Relaxed structures from a DFT study of star-C4 adsorbed on Ni-terminated δ-Ni2Si(100) (axes b < a < c)

They can include metastable forms and reference structures, such as a clean host or a free molecule. Learned potentials proposed many of the starting structures, and made any amorphous part.

A slab (C4Ni48Si24), relaxed in rev-vdW-DF2 with the first 32 atoms held:
76
Lattice="10.2355 0 0 -0.551 10.2207 0 0 0 20" pbc="T T F"
Ni 0.311 1.679 6
Ni 7.85 4.234 6
Ni 5.154 6.789 6
Ni 2.457 9.344 6
Ni 4.737 0.949 6.646
Ni 2.041 3.504 6.646
Ni 9.58 6.059 6.646
Ni 6.883 8.614 6.646
Si 9.008 0.055 6.872
Si 6.311 2.61 6.872
Si 3.615 5.165 6.872
Si 0.918 7.72 6.872
Si 2.542 1.332 7.232
Si -0.155 3.887 7.232
Si 7.384 6.443 7.232
Si 4.687 8.998 7.232
Ni 8.507 2.226 7.459
Ni 5.81 4.782 7.459
Ni 3.114 7.337 7.459
Ni 0.417 9.892 7.459
Ni 6.777 0.401 8.104
Ni 4.081 2.956 8.104
Ni 1.384 5.511 8.104
Ni 8.923 8.067 8.104
Ni 0.762 2.154 8.508
Ni 8.3 4.709 8.508
Ni 5.604 7.264 8.508
Ni 2.907 9.819 8.508
Ni 9.268 0.329 9.154
Ni 6.571 2.884 9.154
Ni 3.874 5.439 9.154
Ni 1.178 7.994 9.154
Si 4.996 1.223 9.295
Si 9.84 6.332 9.296
Si 7.159 8.905 9.405
Si 2.295 3.773 9.495
Si 8.742 2.468 9.775
Si 6.016 5.051 9.782
Si 3.372 7.557 9.782
Si 0.645 10.139 9.775
Ni 7.621 6.709 9.909
Ni 4.941 9.25 9.909
Ni 2.8 1.572 10.002
Ni 0.07 4.159 10.005
Ni 7.196 0.87 10.521
Ni 9.37 8.507 10.521
Ni 4.481 3.431 10.585
Ni 1.839 5.936 10.585
Ni 0.362 1.732 10.928
Ni 7.807 4.242 11.026
Ni 5.295 6.942 11.045
Ni 2.465 9.302 11.025
Ni 4.859 0.949 11.527
Ni 9.572 6.182 11.528
Ni 6.987 8.725 11.659
Ni 1.943 3.402 11.781
Ni 8.562 2.117 12.226
Si 6.33 2.622 12.197
Ni 5.763 4.848 12.234
Ni 3.178 7.295 12.237
Si 0.927 7.741 12.198
Ni 0.305 9.941 12.225
Si 2.79 0.93 12.284
Si 9.663 4.116 12.287
Si 3.527 5.075 12.278
Si 7.397 6.488 12.261
Si 4.728 9.014 12.26
Ni 6.775 0.441 12.949
C 0.124 1.481 12.89
Ni 4.14 2.971 13.005
Ni 1.391 5.571 13.004
Ni 8.963 8.069 12.951
Si 8.991 0.037 13.072
C 2.491 2.223 13.54
C 1.088 2.497 13.526
C 0.734 3.883 13.543

A slab (C4Ni48Si24), relaxed in rev-vdW-DF2 with the first 32 atoms held:
76
Lattice="10.2355 0 0 -0.551 10.2207 0 0 0 20" pbc="T T F"
Ni 0.311 1.679 6
Ni 7.85 4.234 6
Ni 5.154 6.789 6
Ni 2.457 9.344 6
Ni 4.737 0.949 6.646
Ni 2.041 3.504 6.646
Ni 9.58 6.059 6.646
Ni 6.883 8.614 6.646
Si 9.008 0.055 6.872
Si 6.311 2.61 6.872
Si 3.615 5.165 6.872
Si 0.918 7.72 6.872
Si 2.542 1.332 7.232
Si -0.155 3.887 7.232
Si 7.384 6.443 7.232
Si 4.687 8.998 7.232
Ni 8.507 2.226 7.459
Ni 5.81 4.782 7.459
Ni 3.114 7.337 7.459
Ni 0.417 9.892 7.459
Ni 6.777 0.401 8.104
Ni 4.081 2.956 8.104
Ni 1.384 5.511 8.104
Ni 8.923 8.067 8.104
Ni 0.762 2.154 8.508
Ni 8.3 4.709 8.508
Ni 5.604 7.264 8.508
Ni 2.907 9.819 8.508
Ni 9.268 0.329 9.154
Ni 6.571 2.884 9.154
Ni 3.874 5.439 9.154
Ni 1.178 7.994 9.154
Si 2.301 3.777 9.295
Si 7.141 8.889 9.295
Si 9.856 6.35 9.404
Si 4.992 1.217 9.493
Si 8.712 2.496 9.782
Si 6.068 5.001 9.782
Si 3.342 7.584 9.775
Si 0.652 10.133 9.775
Ni 0.083 4.154 9.909
Ni 7.638 6.694 9.909
Ni 2.766 1.604 10.004
Ni 4.947 9.236 10.006
Ni 1.831 5.954 10.521
Ni 9.341 8.536 10.521
Ni 7.176 0.878 10.586
Ni 4.535 3.38 10.585
Ni 2.507 9.397 10.927
Ni 0.268 1.685 11.025
Ni 7.993 4.385 11.044
Ni 5.163 6.746 11.025
Ni 2.033 3.626 11.527
Ni 7.006 8.613 11.526
Ni 9.684 6.169 11.659
Ni 4.641 0.846 11.778
Si 9.027 0.066 12.197
Ni 8.46 2.291 12.235
Ni 5.877 4.739 12.235
Si 3.625 5.184 12.197
Ni 3.004 7.385 12.226
Ni 0.472 9.784 12.226
Si 2.124 1.561 12.287
Si 6.224 2.517 12.287
Si -0.142 3.931 12.26
Si 7.426 6.458 12.26
Si 4.94 8.591 12.289
Ni 1.424 5.513 12.95
Ni 8.922 8.107 12.95
C 2.27 9.146 12.888
Ni 6.836 0.411 13.005
Ni 4.087 3.015 13.004
Si 0.901 7.702 13.069
C 3.433 1.328 13.542
C 4.636 9.887 13.541
C 3.233 10.163 13.523

A slab (C4Ni48Si24), relaxed in rev-vdW-DF2 with the first 32 atoms held:
76
Lattice="10.2355 0 0 -0.551 10.2207 0 0 0 20" pbc="T T F"
Ni 0.311 1.679 6
Ni 7.85 4.234 6
Ni 5.154 6.789 6
Ni 2.457 9.344 6
Ni 4.737 0.949 6.646
Ni 2.041 3.504 6.646
Ni 9.58 6.059 6.646
Ni 6.883 8.614 6.646
Si 9.008 0.055 6.872
Si 6.311 2.61 6.872
Si 3.615 5.165 6.872
Si 0.918 7.72 6.872
Si 2.542 1.332 7.232
Si -0.155 3.887 7.232
Si 7.384 6.443 7.232
Si 4.687 8.998 7.232
Ni 8.507 2.226 7.459
Ni 5.81 4.782 7.459
Ni 3.114 7.337 7.459
Ni 0.417 9.892 7.459
Ni 6.777 0.401 8.104
Ni 4.081 2.956 8.104
Ni 1.384 5.511 8.104
Ni 8.923 8.067 8.104
Ni 0.762 2.154 8.508
Ni 8.3 4.709 8.508
Ni 5.604 7.264 8.508
Ni 2.907 9.819 8.508
Ni 9.268 0.329 9.154
Ni 6.571 2.884 9.154
Ni 3.874 5.439 9.154
Ni 1.178 7.994 9.154
Si 7.124 8.868 9.219
Si 4.988 1.226 9.321
Si 2.31 3.788 9.346
Si 9.842 6.324 9.32
Si 8.739 2.484 9.773
Si 6.042 5.022 9.807
Si 3.341 7.581 9.807
Si 0.661 10.137 9.775
Ni 2.779 1.603 9.903
Ni 0.103 4.139 9.903
Ni 7.619 6.675 9.95
Ni 4.908 9.245 9.949
Ni 7.15 0.891 10.562
Ni 4.533 3.416 10.568
Ni 1.818 5.988 10.567
Ni 9.392 8.466 10.561
Ni 0.388 1.76 11.014
Ni 7.904 4.279 11.03
Ni 2.5 9.404 11.029
Ni 5.095 6.729 11.079
Ni 6.854 8.583 11.408
Ni 4.735 1.037 11.572
Ni 2.038 3.501 11.578
Ni 9.667 6.062 11.572
Si 9.067 0.117 11.754
Ni 8.506 2.228 12.249
Si 3.552 5.099 12.25
Ni 0.419 9.889 12.249
Si 2.54 1.325 12.252
Si -0.162 3.885 12.252
Si 7.625 6.371 12.256
Si 4.606 9.235 12.254
Si 6.292 2.463 12.386
Ni 5.755 4.676 12.382
Ni 3.01 7.276 12.379
Si 0.772 7.691 12.387
Ni 4.024 2.919 12.947
Ni 1.349 5.453 12.947
Ni 7.079 0.123 12.999
Ni 8.629 8.352 12.999
C 6.211 6.115 13.41
C 4.425 7.805 13.404
C 6.777 8.502 13.49
C 5.772 7.44 13.67
